Relaxed surfaces of Y3As2Se (Immm)

Miller indices refer to the conventional cell with roughly a = 4.1 Å, b = 5.8 Å, c = 12.3 Å. A slab's termination, or an adsorbate's site, needn't be the most stable one. Unless it was free, the lattice is the bulk crystal's, which may come from another functional.

A (010) slab (10 As, 5 Se and 15 Y atoms), relaxed in r2SCAN:
30
Lattice="4.1031 0 0 0 12.3251 0 0 0 26.8894" pbc="T T F"
Se 2.052 6.163 7.533
As 2.052 2.045 7.57
As 2.052 10.28 7.57
Y 0 0 7.751
Y 0 4.012 7.81
Y 0 8.313 7.81
Se 0 0 10.545
Y 2.052 2.122 10.574
As 0 4.127 10.564
Y 2.052 6.163 10.556
As 0 8.198 10.564
Y 2.052 10.203 10.574
Y 0 0 13.445
As 2.052 2.036 13.445
Y 0 4.033 13.445
Se 2.052 6.163 13.445
Y 0 8.292 13.445
As 2.052 10.289 13.445
Se 0 0 16.345
Y 2.052 2.122 16.315
As 0 4.127 16.326
Y 2.052 6.163 16.333
As 0 8.198 16.326
Y 2.052 10.203 16.315
Y 0 0 19.138
Y 0 4.012 19.08
Y 0 8.313 19.08
As 2.052 2.045 19.32
As 2.052 10.28 19.32
Se 2.052 6.163 19.356

A (103) slab (10 As, 5 Se and 15 Y atoms), relaxed in r2SCAN:
30
Lattice="5.7947 0 0 -2.8973 8.7096 0 0 0 27.0264" pbc="T T F"
As 2.897 2.936 7.618
Se 0 5.8 7.644
As 2.897 8.698 7.603
Y 0 2.838 7.822
Y 2.897 0.07 7.857
Y 2.897 5.81 7.873
As 2.897 0.025 10.631
Se 0 2.912 10.621
Y 2.897 2.907 10.625
As 2.897 5.797 10.621
Y 2.897 8.663 10.574
Y 0 5.874 10.677
Se 0 0.011 13.513
Y 2.897 0.011 13.513
As 2.897 2.898 13.494
As 0 5.833 13.532
Y 2.897 5.766 13.471
Y 0 2.966 13.555
Y 2.897 2.858 16.349
As 0 2.935 16.406
Y 0 5.825 16.401
Se 2.897 5.82 16.405
As 0 8.707 16.396
Y 0 0.068 16.452
Y 0 2.922 19.153
Y 2.897 5.894 19.205
Y 0 8.662 19.169
As 0 0.034 19.423
Se 2.897 2.932 19.383
As 0 5.796 19.408

A (105) slab (20 As, 10 Se and 30 Y atoms), relaxed in r2SCAN:
60
Lattice="5.7947 0 0 0 23.9332 0 0 0 25.8651" pbc="T T F"
Se 0 5.089 7.554
Y 2.897 5.252 7.866
As 0 19.898 8.137
As 2.897 7.896 8.325
Y 2.897 20.017 8.433
Y 0 7.841 8.598
As 2.897 22.694 8.985
As 0 10.625 9.069
Y 0 22.522 9.164
Y 2.897 10.525 9.309
Se 0 1.434 9.718
Se 2.897 13.364 9.736
Y 2.897 1.377 9.984
Y 0 13.307 9.955
As 0 16.125 10.289
As 2.897 4.226 10.417
Y 0 4.284 10.445
Y 2.897 16.13 10.547
Y 0 18.915 10.854
As 2.897 19 11.041
Y 2.897 7.037 11.172
As 0 7.068 11.26
Se 0 21.809 11.866
Y 2.897 21.833 11.855
Y 0 9.851 11.972
Se 2.897 9.849 12.057
Y 0 0.741 12.645
As 2.897 0.683 12.642
As 0 12.659 12.631
Y 2.897 12.703 12.693
Y 2.897 3.504 13.22
As 0 3.562 13.223
Y 0 15.475 13.172
As 2.897 15.519 13.234
Se 0 18.329 13.808
Y 2.897 18.327 13.893
Y 0 6.345 14.01
Se 2.897 6.369 13.999
As 2.897 21.11 14.605
Y 0 21.142 14.693
As 0 9.178 14.824
Y 2.897 9.263 15.011
Y 0 12.048 15.318
As 0 0.019 15.449
Y 2.897 23.894 15.42
As 2.897 12.053 15.576
Y 0 2.868 15.881
Y 2.897 14.871 15.911
Se 2.897 2.811 16.147
Se 0 14.814 16.129
Y 0 17.653 16.556
Y 2.897 5.656 16.701
As 2.897 17.553 16.796
As 0 5.484 16.88
Y 2.897 20.337 17.267
Y 0 8.161 17.432
As 0 20.282 17.54
As 2.897 8.281 17.728
Y 0 22.926 17.999
Se 2.897 23.089 18.311
